Relaxed structures from a DFT study of interstitial As in Al7BN8 (Cm)

They can include metastable forms and reference structures, such as a clean host or a free molecule. Learned potentials proposed many of the starting structures, and made any amorphous part.

A periodic cell (Al42AsB6N48, atomic moments summing to 0.6 μB), relaxed in r2SCAN:
97
Lattice="9.7657 0 0.0055 4.8829 -9.1373 0.0027 -0.0177 0 -10.5579" pbc="T T T"
N 12.869 -6.183 -10.497
Al 4.971 -6.139 -10.512
Al 9.754 -6.128 -10.514
N 7.999 -3.029 -10.535
Al 9.895 -3.045 -10.499
Al 9.709 -0.055 -10.522
N 3.131 0.001 -10.539
Al 7.261 -1.424 -9.971
Al 2.602 -1.601 -9.803
N 5.431 -1.583 -9.693
N 10.513 -1.514 -9.672
Al 12.281 -7.751 -9.566
N 5.452 -7.68 -9.603
Al 7.327 -7.686 -9.61
N 10.366 -7.634 -9.602
Al 2.482 -4.671 -9.638
N 5.488 -4.58 -9.63
N 10.356 -4.611 -9.607
Al 7.366 -4.544 -9.629
N 7.865 -0.409 -8.58
N 3.008 -1.753 -7.98
Al 4.935 -4.656 -7.863
Al 4.902 -1.587 -7.892
Al 4.864 -7.617 -7.842
Al 9.819 -7.628 -7.836
N 3.056 -4.768 -7.807
Al 9.852 -4.581 -7.819
N 7.898 -4.541 -7.759
Al 0.969 -1.531 -7.815
N 7.912 -7.73 -7.718
N 12.758 -7.273 -7.69
As 8.404 -1.847 -7.604
Al 12.138 -8.843 -6.977
N 5.53 -6.128 -6.96
N 10.548 -6.103 -6.978
B 12.233 -6.04 -6.989
N 5.647 -3.14 -6.977
N 5.454 -0.047 -6.995
N 5.821 -9.008 -6.918
Al 7.354 -6.101 -6.919
B 7.204 -3.314 -6.862
Al 2.625 -3.234 -6.93
N 10.585 -3.182 -6.89
B 7.268 -8.712 -6.728
N 7.86 -9.077 -5.355
N 12.729 -6.053 -5.354
N 12.846 -9.119 -5.285
N 7.834 -3.158 -5.331
Al 4.874 -0.007 -5.258
Al 4.854 -6.107 -5.248
N 7.995 -6.119 -5.201
Al 9.873 -6.095 -5.23
N 3.155 -3.058 -5.193
Al 5.005 -3.087 -5.204
Al 9.776 -3.089 -5.247
Al 0.072 -0.017 -5.243
N 10.362 -7.644 -4.352
Al 12.235 -7.61 -4.371
Al 2.475 -1.559 -4.361
N 10.364 -1.56 -4.364
N 5.483 -1.513 -4.37
Al 7.357 -1.518 -4.407
N 5.472 -7.614 -4.332
Al 7.343 -7.565 -4.272
Al 7.364 -4.661 -4.277
N 5.495 -4.632 -4.316
N 10.36 -4.569 -4.299
Al 2.473 -4.548 -4.318
Al 4.931 -7.655 -2.557
N 12.787 -7.73 -2.588
Al 9.821 -7.614 -2.573
Al 4.941 -4.598 -2.552
Al 4.945 -1.553 -2.589
Al 9.835 -1.538 -2.573
N 7.922 -1.447 -2.606
N 7.909 -7.498 -2.474
N 7.918 -4.748 -2.46
Al 9.832 -4.615 -2.529
N 3.027 -4.489 -2.502
N 3.032 -1.66 -2.531
B 12.225 -9.1 -1.831
N 5.677 -0.011 -1.787
N 5.693 -6.124 -1.702
B 7.33 -6.12 -1.669
N 10.417 -6.127 -1.677
Al 12.257 -6.145 -1.668
B 2.455 -3.13 -1.721
N 5.554 -3.069 -1.735
Al 7.394 -3.071 -1.734
N 10.579 -3.077 -1.719
N 0.65 -0.026 -1.707
Al 2.484 -0.022 -1.697
N 12.734 -9.105 -0.408
N 3.008 -3.16 -0.204
N 7.861 -6.122 -0.066
Al 9.885 -9.13 -0.01
Al 4.889 -3.115 -0.029

A periodic cell (Al42AsB6N48, charge +2, net moment 1 μB), relaxed in HSE06:
97
Lattice="9.7657 0 0.0055 4.8829 -9.1373 0.0027 -0.0177 0 -10.5579" pbc="T T T"
Al 5.029 -6.086 -10.541
N 12.932 -6.096 -10.545
N 8.011 -3.063 -10.544
Al 9.878 -3.081 -10.531
N 3.115 -0.001 -10.492
Al 12.326 -7.682 -9.87
N 10.485 -7.586 -9.798
Al 7.402 -7.565 -9.722
Al 2.452 -1.572 -9.746
Al 7.365 -1.562 -9.714
N 5.509 -1.548 -9.69
N 5.516 -7.646 -9.618
Al 2.483 -4.647 -9.623
N 10.365 -4.622 -9.593
N 5.463 -4.539 -9.612
Al 7.346 -4.519 -9.646
N 10.341 -1.52 -9.614
N 8.381 -7.21 -8.073
N 12.642 -7.802 -8.024
Al 10.547 -7.364 -8.002
N 3.134 -1.844 -8.034
Al 4.785 -7.603 -7.914
Al 4.984 -1.638 -7.948
Al 9.684 -1.607 -7.886
Al 4.954 -4.602 -7.836
Al 9.758 -4.535 -7.849
N 7.862 -4.379 -7.778
N 7.779 -1.717 -7.803
N 3.039 -4.769 -7.713
B 8.616 -8.412 -7.423
N 9.989 -8.994 -7.072
N 5.523 -6.162 -7.02
Al 7.373 -6.006 -6.999
N 5.684 -3.067 -6.983
B 7.294 -3.078 -6.994
N 10.374 -3.037 -6.987
Al 7.376 -0.106 -7.009
N 0.511 -0.024 -6.986
N 10.675 -5.917 -6.886
Al 2.444 -3.147 -6.946
B 12.149 -5.702 -6.722
As 2.326 -0.455 -6.727
N 12.75 -6.037 -5.368
N 7.836 -3.05 -5.407
N 12.742 -9.131 -5.263
Al 4.89 -6.09 -5.278
N 7.963 -6.115 -5.259
Al 9.724 -3.043 -5.26
Al 9.831 -6.067 -5.201
Al 4.97 -3.061 -5.239
N 3.089 -3.044 -5.22
Al 9.728 -0.004 -5.158
Al 9.752 -9.121 -5.121
N 3.005 -0.021 -4.926
N 5.483 -4.601 -4.36
Al 7.357 -4.59 -4.361
N 5.477 -1.523 -4.356
Al 7.338 -1.53 -4.351
N 5.429 -7.596 -4.343
N 10.366 -7.595 -4.336
Al 12.222 -7.611 -4.339
Al 2.468 -4.514 -4.29
N 10.355 -4.525 -4.334
N 10.317 -1.545 -4.329
Al 7.309 -7.521 -4.23
Al 2.429 -1.64 -4.189
Al 4.957 -4.572 -2.574
Al 9.817 -4.569 -2.562
Al 4.944 -1.562 -2.561
N 12.788 -7.748 -2.526
Al 4.93 -7.625 -2.546
Al 9.837 -7.588 -2.545
N 7.917 -7.445 -2.451
N 7.908 -4.698 -2.535
N 3.041 -4.444 -2.505
Al 9.81 -1.524 -2.538
N 7.901 -1.408 -2.542
N 3.03 -1.71 -2.419
N 5.697 -0.017 -1.768
B 7.345 -0.048 -1.764
Al 7.396 -9.136 -1.685
N 5.712 -6.094 -1.736
B 7.345 -6.07 -1.711
N 10.434 -6.068 -1.721
Al 12.269 -6.082 -1.701
B 2.462 -3.079 -1.684
N 5.547 -3.066 -1.713
Al 7.38 -3.062 -1.71
N 10.583 -3.055 -1.716
N 0.679 -0.005 -1.725
N 7.857 -6.04 -0.164
N 7.917 -0.077 -0.243
N 2.963 -3.114 -0.144
Al 9.759 -6.082 -0.019
Al 4.864 -3.065 -0.013
Al 0.039 -0.02 -0.013
Al 5.018 -0.005 -0.01

A periodic cell (Al42AsB6N48, net moment 1 μB), relaxed in HSE06:
97
Lattice="9.7657 0 0.0055 4.8829 -9.1373 0.0027 -0.0177 0 -10.5579" pbc="T T T"
Al 4.92 -3.046 -10.553
N 8.047 -9.132 -10.54
Al 9.911 -9.114 -10.524
Al 5.028 -6.115 -10.526
N 12.929 -6.098 -10.537
Al 7.406 -4.606 -9.822
Al 7.406 -1.486 -9.824
Al 2.565 -4.584 -9.679
N 10.481 -4.587 -9.705
Al 2.566 -1.509 -9.679
N 10.483 -1.505 -9.707
N 5.513 -7.652 -9.615
Al 7.401 -7.657 -9.632
N 10.396 -7.578 -9.613
Al 12.284 -7.574 -9.628
N 5.514 -4.552 -9.622
N 5.515 -1.54 -9.623
N 8.186 -5.103 -8.161
N 8.189 -0.979 -8.168
As 7.872 -3.044 -8.012
Al 9.985 -4.665 -7.933
Al 9.986 -1.427 -7.935
N 7.94 -7.885 -7.768
Al 4.957 -7.61 -7.846
Al 9.842 -7.621 -7.844
N 12.821 -7.342 -7.764
N 3.046 -4.648 -7.795
Al 4.953 -4.593 -7.835
Al 4.953 -1.5 -7.835
N 3.046 -1.445 -7.795
N 5.777 -9.113 -6.983
Al 12.285 -8.972 -7.002
Al 7.402 -6.256 -7.004
N 5.567 -6.088 -6.98
N 10.658 -6.117 -6.982
B 12.254 -6.08 -6.98
Al 2.483 -3.046 -6.957
N 10.372 -3.046 -6.992
B 2.487 -0.009 -6.985
N 5.568 -0.004 -6.98
N 5.555 -3.045 -6.748
B 6.974 -3.045 -6.339
N 12.758 -6.068 -5.382
N 2.992 -0.024 -5.388
Al 9.76 -9.134 -5.265
N 12.885 -9.129 -5.265
Al 4.877 -6.095 -5.267
N 8.002 -6.101 -5.267
Al 9.886 -6.093 -5.262
Al 9.733 -3.046 -5.251
Al 0.121 0 -5.267
N 3.019 -3.046 -5.195
N 7.756 -3.047 -5.11
Al 4.837 -3.046 -5.046
N 5.5 -7.596 -4.362
Al 7.38 -7.612 -4.374
N 10.383 -7.633 -4.359
Al 12.263 -7.618 -4.372
N 10.337 -4.551 -4.35
N 10.337 -1.541 -4.35
Al 7.322 -4.7 -4.265
Al 2.447 -4.557 -4.332
N 5.452 -4.618 -4.3
Al 2.447 -1.535 -4.333
N 5.453 -1.473 -4.3
Al 7.323 -1.393 -4.266
N 12.81 -7.718 -2.55
Al 4.96 -7.627 -2.583
Al 9.843 -7.603 -2.58
N 7.928 -7.512 -2.552
Al 9.84 -4.59 -2.561
Al 9.841 -1.502 -2.561
N 7.925 -4.756 -2.511
Al 4.941 -4.583 -2.525
N 3.037 -4.439 -2.508
N 3.036 -1.654 -2.509
Al 4.941 -1.509 -2.526
N 7.926 -1.337 -2.512
Al 7.401 -3.046 -1.804
N 10.629 -3.046 -1.767
N 5.56 -9.128 -1.718
Al 7.396 -9.136 -1.694
N 10.602 -9.116 -1.725
B 12.251 -9.084 -1.73
N 5.719 -6.112 -1.727
B 7.368 -6.144 -1.732
N 10.443 -6.101 -1.716
Al 12.279 -6.094 -1.692
B 2.479 -3.047 -1.735
N 5.564 -3.046 -1.726
N 12.765 -9.069 -0.23
N 7.883 -6.16 -0.23
N 3.055 -3.047 -0.157
N 8.098 -3.046 -0.152
Al 9.788 -6.09 0.006
Al 9.963 -3.046 -0.013
Al 0.022 -0.003 0.001

A periodic cell (Al42AsB6N48, charge -2, net moment 1 μB), relaxed in HSE06:
97
Lattice="9.7657 0 0.0055 4.8829 -9.1373 0.0027 -0.0177 0 -10.5579" pbc="T T T"
Al 9.902 -9.12 -10.549
N 12.901 -6.164 -10.512
Al 4.997 -6.135 -10.525
Al 9.771 -6.111 -10.537
N 3.148 0.001 -10.549
Al 9.681 -0.045 -10.483
Al 7.377 -4.597 -9.829
Al 7.381 -1.493 -9.828
Al 2.549 -4.628 -9.662
N 10.466 -4.601 -9.7
Al 2.559 -1.518 -9.667
N 5.474 -1.542 -9.656
N 10.494 -1.543 -9.713
N 5.497 -7.658 -9.628
Al 7.371 -7.667 -9.641
Al 12.327 -7.723 -9.561
N 10.405 -7.605 -9.617
N 5.49 -4.564 -9.636
N 8.298 -0.455 -8.511
N 8.15 -5.01 -8.178
As 7.883 -2.945 -8
Al 9.862 -1.494 -7.959
Al 4.872 -7.684 -7.868
Al 9.839 -7.606 -7.854
Al 9.957 -4.586 -7.915
N 7.927 -7.856 -7.787
N 3.035 -4.628 -7.795
Al 4.942 -4.599 -7.827
Al 4.973 -1.52 -7.836
N 3.059 -1.409 -7.796
N 12.764 -7.249 -7.694
N 10.44 -9.129 -6.996
Al 12.278 -8.972 -7.049
Al 7.373 -6.217 -7.037
N 5.537 -6.128 -7.003
N 10.609 -6.076 -6.986
B 12.222 -6.025 -6.976
N 0.882 -0.02 -7.009
B 2.468 -0.027 -7.023
Al 2.529 -3.02 -6.935
N 10.474 -3.047 -6.937
N 5.449 -3.066 -6.785
B 6.938 -2.875 -6.396
N 12.734 -6.037 -5.359
N 2.982 -0.025 -5.386
N 12.89 -9.12 -5.302
Al 4.857 -6.102 -5.288
N 7.981 -6.106 -5.29
Al 9.863 -6.081 -5.272
Al 9.722 -3.046 -5.26
Al 0.124 -0.011 -5.29
Al 4.865 -0.005 -5.29
N 3.025 -3.044 -5.153
Al 4.84 -3.061 -5.074
N 7.766 -3.068 -5.108
N 5.485 -7.604 -4.368
Al 7.362 -7.611 -4.393
N 10.363 -7.632 -4.382
Al 12.248 -7.614 -4.409
Al 7.316 -4.686 -4.306
N 5.442 -4.634 -4.308
N 10.32 -4.556 -4.332
Al 2.428 -4.549 -4.312
Al 2.437 -1.534 -4.327
N 5.442 -1.479 -4.323
N 10.332 -1.537 -4.34
Al 7.322 -1.422 -4.349
N 12.787 -7.719 -2.595
Al 4.937 -7.65 -2.584
Al 9.816 -7.61 -2.603
N 7.901 -7.523 -2.562
Al 9.814 -4.604 -2.555
Al 4.92 -1.522 -2.554
Al 9.812 -1.505 -2.559
N 7.896 -1.356 -2.575
N 7.899 -4.777 -2.527
Al 4.925 -4.6 -2.538
N 3.018 -4.46 -2.486
N 3.016 -1.662 -2.498
N 10.555 -9.126 -1.772
B 12.221 -9.112 -1.798
Al 7.381 -3.051 -1.834
N 10.606 -3.06 -1.764
N 5.695 -6.126 -1.73
B 7.349 -6.148 -1.739
N 10.421 -6.119 -1.715
Al 12.261 -6.132 -1.674
B 2.46 -3.066 -1.72
N 5.542 -3.057 -1.743
N 0.639 -0.003 -1.691
Al 2.475 -0.009 -1.689
N 12.703 -9.113 -0.361
N 7.873 -6.164 -0.232
N 3.039 -3.074 -0.153
N 8.075 -3.065 -0.179
Al 4.918 -3.057 -0.006
Al 9.941 -3.062 -0.006

A periodic cell (Al42AsB6N48, charge -3, net moment 2 μB), relaxed in HSE06:
97
Lattice="9.7657 0 0.0055 4.8829 -9.1373 0.0027 -0.0177 0 -10.5579" pbc="T T T"
N 7.99 -9.084 -10.523
Al 9.871 -9.102 -10.522
Al 14.617 -9.117 -10.543
Al 4.965 -6.065 -10.525
N 12.846 -6.051 -10.548
N 7.872 -3.015 -10.421
Al 9.719 -3.039 -10.43
Al 4.936 -3.013 -10.333
N 5.46 -7.618 -9.635
Al 7.347 -7.587 -9.643
N 10.353 -7.552 -9.62
Al 12.23 -7.565 -9.638
N 5.53 -4.609 -9.586
N 10.293 -4.592 -9.59
Al 12.198 -4.588 -9.563
Al 7.357 -4.545 -9.568
Al 7.363 -1.482 -9.573
N 10.299 -1.47 -9.594
N 5.537 -1.424 -9.574
Al 2.45 -1.405 -9.543
N 3.347 -3.009 -9.369
Al 4.899 -7.578 -7.854
Al 4.834 -4.563 -7.872
Al 4.84 -1.487 -7.855
N 7.876 -7.625 -7.827
Al 9.78 -7.633 -7.837
N 12.753 -7.556 -7.812
Al 9.817 -4.571 -7.804
Al 9.81 -1.5 -7.81
N 2.935 -4.906 -7.722
N 7.904 -4.413 -7.732
N 7.9 -1.649 -7.737
N 2.938 -1.149 -7.722
Al 2.542 -3.015 -7.23
N 5.622 -9.079 -7.003
B 7.294 -9.062 -6.975
B 12.188 -6.161 -6.986
N 5.487 -6.068 -6.981
N 10.521 -6.128 -6.982
N 5.679 -3.036 -7.036
B 7.318 -3.037 -6.997
N 10.442 -3.032 -7.015
N 10.361 -9.132 -6.934
Al 7.326 -6.06 -6.947
Al 7.318 -0.014 -6.944
N 7.769 -9.056 -5.507
N 12.702 -6.188 -5.464
N 3.115 -3.038 -5.43
N 7.892 -3.042 -5.401
Al 4.841 -6.089 -5.26
Al 4.987 -3.046 -5.291
Al 9.787 -3.032 -5.286
Al 5 -9.107 -5.244
N 12.887 -9.134 -5.23
N 7.974 -6.11 -5.221
Al 9.837 -6.133 -5.242
Al 4.769 -0.028 -5.193
Al 2.451 -4.591 -4.595
N 5.527 -4.575 -4.413
Al 7.369 -4.585 -4.388
N 10.338 -4.562 -4.372
Al 2.512 -1.521 -4.428
N 5.547 -1.544 -4.409
Al 7.37 -1.501 -4.383
Al 12.214 -7.663 -4.331
N 5.465 -7.571 -4.318
Al 7.368 -7.627 -4.285
N 10.334 -7.649 -4.318
N 10.367 -1.532 -4.341
N 3.397 -0.652 -3.074
N 3.24 -5.022 -2.925
B 3.01 -3.593 -2.688
Al 9.715 -7.669 -2.56
Al 4.916 -7.58 -2.552
Al 5.069 -4.558 -2.613
Al 9.705 -4.609 -2.602
Al 4.964 -1.466 -2.624
Al 9.706 -1.434 -2.596
N 12.772 -7.813 -2.487
N 7.799 -4.647 -2.521
N 7.818 -1.344 -2.52
N 7.835 -7.292 -2.424
N 5.51 -9.107 -1.715
N 10.616 -9.103 -1.687
B 12.187 -9.115 -1.719
Al 7.364 -9.047 -1.714
Al 12.217 -6.183 -1.722
N 5.686 -6.069 -1.693
N 10.379 -6.088 -1.732
B 7.297 -6.04 -1.703
N 9.966 -3.018 -1.718
N 5.474 -3.001 -1.608
Al 7.376 -2.991 -1.638
As 2.117 -2.81 -1.249
N 12.76 -9.108 -0.095
N 7.861 -6.037 -0.094
Al 9.741 -6.071 0.003

A periodic cell (Al42AsB6N48, charge +2, net moment 1 μB), relaxed in DD-RSH-CAM:
97
Lattice="9.7657 0 0.0055 4.8829 -9.1373 0.0027 -0.0177 0 -10.5579" pbc="T T T"
Al 5.025 -6.087 -10.541
N 12.928 -6.098 -10.544
N 8.007 -3.063 -10.544
Al 9.874 -3.081 -10.531
N 3.115 -0.002 -10.493
Al 12.326 -7.684 -9.869
N 10.489 -7.585 -9.795
Al 7.403 -7.563 -9.726
Al 2.452 -1.573 -9.746
Al 7.362 -1.564 -9.714
N 5.507 -1.549 -9.688
N 5.515 -7.647 -9.622
Al 2.48 -4.647 -9.625
N 10.363 -4.621 -9.594
N 5.462 -4.541 -9.612
Al 7.345 -4.52 -9.648
N 10.341 -1.522 -9.616
N 8.377 -7.208 -8.074
N 12.65 -7.813 -8.029
Al 10.546 -7.365 -8.001
N 3.129 -1.839 -8.031
Al 4.795 -7.607 -7.914
Al 4.978 -1.638 -7.949
Al 9.689 -1.612 -7.887
Al 4.954 -4.603 -7.836
Al 9.762 -4.534 -7.849
N 7.864 -4.38 -7.778
N 7.784 -1.717 -7.804
N 3.038 -4.763 -7.709
B 8.611 -8.406 -7.426
N 9.981 -8.991 -7.074
N 5.523 -6.16 -7.02
Al 7.376 -6.003 -6.998
N 5.684 -3.066 -6.985
B 7.294 -3.078 -6.995
N 10.375 -3.039 -6.985
Al 7.39 -0.108 -7.012
N 0.52 -0.031 -6.982
N 10.679 -5.918 -6.888
Al 2.445 -3.142 -6.943
B 12.148 -5.696 -6.72
As 2.325 -0.451 -6.724
N 12.75 -6.033 -5.367
N 7.836 -3.05 -5.404
N 12.745 -9.132 -5.264
Al 4.889 -6.089 -5.278
N 7.966 -6.114 -5.259
Al 9.724 -3.044 -5.259
Al 9.834 -6.067 -5.201
Al 4.971 -3.06 -5.238
N 3.091 -3.044 -5.217
Al 9.729 -0.004 -5.156
Al 9.748 -9.121 -5.121
N 3 -0.024 -4.931
N 5.483 -4.601 -4.36
Al 7.356 -4.592 -4.361
N 5.475 -1.52 -4.356
Al 7.335 -1.528 -4.352
N 5.429 -7.595 -4.343
N 10.365 -7.597 -4.336
Al 12.219 -7.613 -4.342
Al 2.467 -4.511 -4.289
N 10.355 -4.526 -4.334
N 10.318 -1.545 -4.329
Al 7.31 -7.522 -4.232
Al 2.43 -1.639 -4.188
Al 4.957 -4.571 -2.574
Al 9.818 -4.571 -2.562
Al 4.944 -1.562 -2.56
N 12.789 -7.746 -2.529
Al 4.93 -7.625 -2.547
Al 9.837 -7.588 -2.545
N 7.916 -7.448 -2.454
N 7.908 -4.695 -2.535
N 3.04 -4.446 -2.505
Al 9.81 -1.524 -2.539
N 7.901 -1.41 -2.544
N 3.029 -1.708 -2.421
N 5.695 -0.018 -1.765
B 7.345 -0.049 -1.763
Al 7.393 -9.136 -1.683
N 5.71 -6.094 -1.734
B 7.345 -6.071 -1.71
N 10.434 -6.069 -1.721
Al 12.268 -6.082 -1.7
B 2.461 -3.077 -1.682
N 5.546 -3.066 -1.714
Al 7.378 -3.063 -1.709
N 10.581 -3.055 -1.715
N 0.678 -0.005 -1.726
N 7.86 -6.041 -0.164
N 7.917 -0.077 -0.24
N 2.966 -3.112 -0.142
Al 9.763 -6.083 -0.019
Al 4.866 -3.066 -0.014
Al 0.038 -0.022 -0.014
Al 5.02 -0.004 -0.007

A periodic cell (Al42AsB6N48, net moment 1 μB), relaxed in DD-RSH-CAM:
97
Lattice="9.7657 0 0.0055 4.8829 -9.1373 0.0027 -0.0177 0 -10.5579" pbc="T T T"
Al 4.92 -3.046 -10.553
N 8.044 -9.133 -10.541
Al 9.908 -9.114 -10.524
Al 5.024 -6.115 -10.527
N 12.927 -6.097 -10.538
Al 7.405 -4.604 -9.819
Al 7.405 -1.487 -9.82
Al 2.561 -4.585 -9.681
N 10.48 -4.588 -9.705
Al 2.562 -1.508 -9.681
N 10.482 -1.505 -9.707
N 5.511 -7.651 -9.617
Al 7.398 -7.659 -9.635
N 10.394 -7.578 -9.614
Al 12.281 -7.572 -9.632
N 5.512 -4.554 -9.623
N 5.513 -1.538 -9.624
N 8.187 -5.091 -8.156
N 8.19 -0.991 -8.163
As 7.866 -3.044 -8.01
Al 9.986 -4.665 -7.934
Al 9.987 -1.426 -7.936
N 7.94 -7.879 -7.77
Al 4.959 -7.607 -7.847
Al 9.843 -7.624 -7.845
N 12.821 -7.348 -7.766
N 3.046 -4.648 -7.797
Al 4.951 -4.595 -7.835
Al 4.952 -1.497 -7.835
N 3.046 -1.445 -7.797
N 5.776 -9.112 -6.985
Al 12.288 -8.976 -7.003
Al 7.405 -6.252 -7.005
N 5.569 -6.088 -6.981
N 10.656 -6.118 -6.984
B 12.253 -6.086 -6.98
Al 2.485 -3.046 -6.957
N 10.375 -3.046 -6.993
B 2.486 -0.004 -6.985
N 5.57 -0.004 -6.981
N 5.551 -3.045 -6.742
B 6.969 -3.045 -6.333
N 12.761 -6.07 -5.381
N 2.996 -0.021 -5.387
Al 9.763 -9.134 -5.265
N 12.885 -9.13 -5.265
Al 4.88 -6.095 -5.267
N 8.002 -6.099 -5.266
Al 9.887 -6.093 -5.262
Al 9.735 -3.046 -5.252
Al 0.121 0.001 -5.267
N 3.021 -3.046 -5.194
N 7.753 -3.047 -5.107
Al 4.837 -3.046 -5.045
N 5.501 -7.596 -4.362
Al 7.38 -7.61 -4.375
N 10.384 -7.632 -4.36
Al 12.263 -7.62 -4.373
N 10.339 -4.552 -4.352
N 10.339 -1.54 -4.351
Al 7.322 -4.699 -4.263
Al 2.448 -4.556 -4.336
N 5.452 -4.618 -4.299
Al 2.448 -1.536 -4.336
N 5.453 -1.473 -4.299
Al 7.322 -1.393 -4.264
N 12.811 -7.717 -2.55
Al 4.962 -7.627 -2.583
Al 9.845 -7.602 -2.581
N 7.929 -7.513 -2.552
Al 9.841 -4.591 -2.563
Al 9.842 -1.501 -2.563
N 7.926 -4.753 -2.512
Al 4.943 -4.582 -2.525
N 3.038 -4.441 -2.511
N 3.038 -1.651 -2.511
Al 4.943 -1.51 -2.526
N 7.927 -1.34 -2.513
Al 7.401 -3.046 -1.799
N 10.627 -3.046 -1.766
N 5.561 -9.128 -1.72
Al 7.395 -9.136 -1.695
N 10.6 -9.116 -1.724
B 12.251 -9.085 -1.726
N 5.717 -6.112 -1.726
B 7.368 -6.143 -1.728
N 10.444 -6.101 -1.718
Al 12.278 -6.094 -1.692
B 2.478 -3.047 -1.735
N 5.564 -3.046 -1.725
N 12.767 -9.073 -0.225
N 7.884 -6.157 -0.226
N 3.056 -3.046 -0.154
N 8.098 -3.046 -0.151
Al 9.79 -6.09 0.003
Al 9.962 -3.046 -0.014
Al 0.023 -0.003 -0.002

A periodic cell (Al42AsB6N48, charge -2, net moment 1 μB), relaxed in DD-RSH-CAM:
97
Lattice="9.7657 0 0.0055 4.8829 -9.1373 0.0027 -0.0177 0 -10.5579" pbc="T T T"
N 3.144 0 -10.55
Al 9.897 -9.121 -10.548
N 12.899 -6.164 -10.514
Al 4.995 -6.135 -10.526
Al 9.773 -6.112 -10.541
Al 9.683 -0.045 -10.487
Al 7.376 -4.6 -9.83
Al 7.382 -1.492 -9.821
Al 2.547 -4.628 -9.664
N 10.466 -4.602 -9.702
Al 2.555 -1.517 -9.67
N 5.473 -1.54 -9.656
N 10.492 -1.542 -9.714
N 5.494 -7.658 -9.63
Al 7.367 -7.669 -9.645
Al 12.325 -7.722 -9.563
N 10.402 -7.607 -9.618
N 5.489 -4.566 -9.637
N 8.295 -0.459 -8.506
N 8.152 -5.005 -8.179
As 7.881 -2.962 -7.997
Al 9.861 -1.491 -7.963
Al 4.872 -7.682 -7.869
Al 9.839 -7.609 -7.855
Al 9.959 -4.591 -7.917
N 7.925 -7.851 -7.79
N 3.035 -4.628 -7.797
Al 4.94 -4.598 -7.825
Al 4.971 -1.517 -7.834
N 3.057 -1.41 -7.798
N 12.764 -7.252 -7.695
N 10.44 -9.127 -6.996
Al 12.28 -8.971 -7.049
Al 7.375 -6.214 -7.039
N 5.539 -6.126 -7.004
N 10.607 -6.078 -6.987
B 12.222 -6.031 -6.977
N 0.88 -0.019 -7.01
B 2.466 -0.023 -7.025
Al 2.528 -3.021 -6.935
N 10.476 -3.048 -6.939
N 5.445 -3.064 -6.78
B 6.935 -2.88 -6.39
N 12.737 -6.039 -5.358
N 2.985 -0.022 -5.384
N 12.89 -9.118 -5.3
Al 4.859 -6.101 -5.288
N 7.982 -6.104 -5.29
Al 9.864 -6.081 -5.272
Al 9.724 -3.046 -5.261
Al 0.123 -0.01 -5.29
Al 4.867 -0.005 -5.29
N 3.025 -3.044 -5.153
Al 4.839 -3.059 -5.074
N 7.763 -3.066 -5.1
N 5.486 -7.604 -4.369
Al 7.362 -7.609 -4.394
N 10.365 -7.631 -4.381
Al 12.249 -7.615 -4.406
Al 7.315 -4.683 -4.304
N 5.442 -4.632 -4.307
N 10.322 -4.556 -4.334
Al 2.429 -4.548 -4.316
Al 2.438 -1.535 -4.329
N 5.442 -1.479 -4.321
N 10.334 -1.536 -4.342
Al 7.322 -1.422 -4.345
N 12.789 -7.718 -2.593
Al 4.939 -7.65 -2.586
Al 9.818 -7.61 -2.603
N 7.902 -7.524 -2.563
Al 9.816 -4.604 -2.558
Al 4.923 -1.522 -2.553
Al 9.814 -1.504 -2.562
N 7.897 -1.358 -2.574
N 7.9 -4.774 -2.528
Al 4.927 -4.598 -2.538
N 3.02 -4.461 -2.489
N 3.018 -1.66 -2.501
N 10.554 -9.126 -1.769
B 12.223 -9.113 -1.79
Al 7.381 -3.051 -1.828
N 10.605 -3.061 -1.763
N 5.694 -6.125 -1.73
B 7.35 -6.147 -1.736
N 10.423 -6.119 -1.717
Al 12.261 -6.131 -1.674
B 2.459 -3.067 -1.72
N 5.542 -3.057 -1.741
N 0.64 -0.004 -1.695
Al 2.475 -0.009 -1.69
N 12.705 -9.116 -0.355
N 7.875 -6.163 -0.23
N 3.04 -3.074 -0.151
N 8.074 -3.066 -0.176
Al 4.918 -3.057 -0.004
Al 9.939 -3.063 -0.006
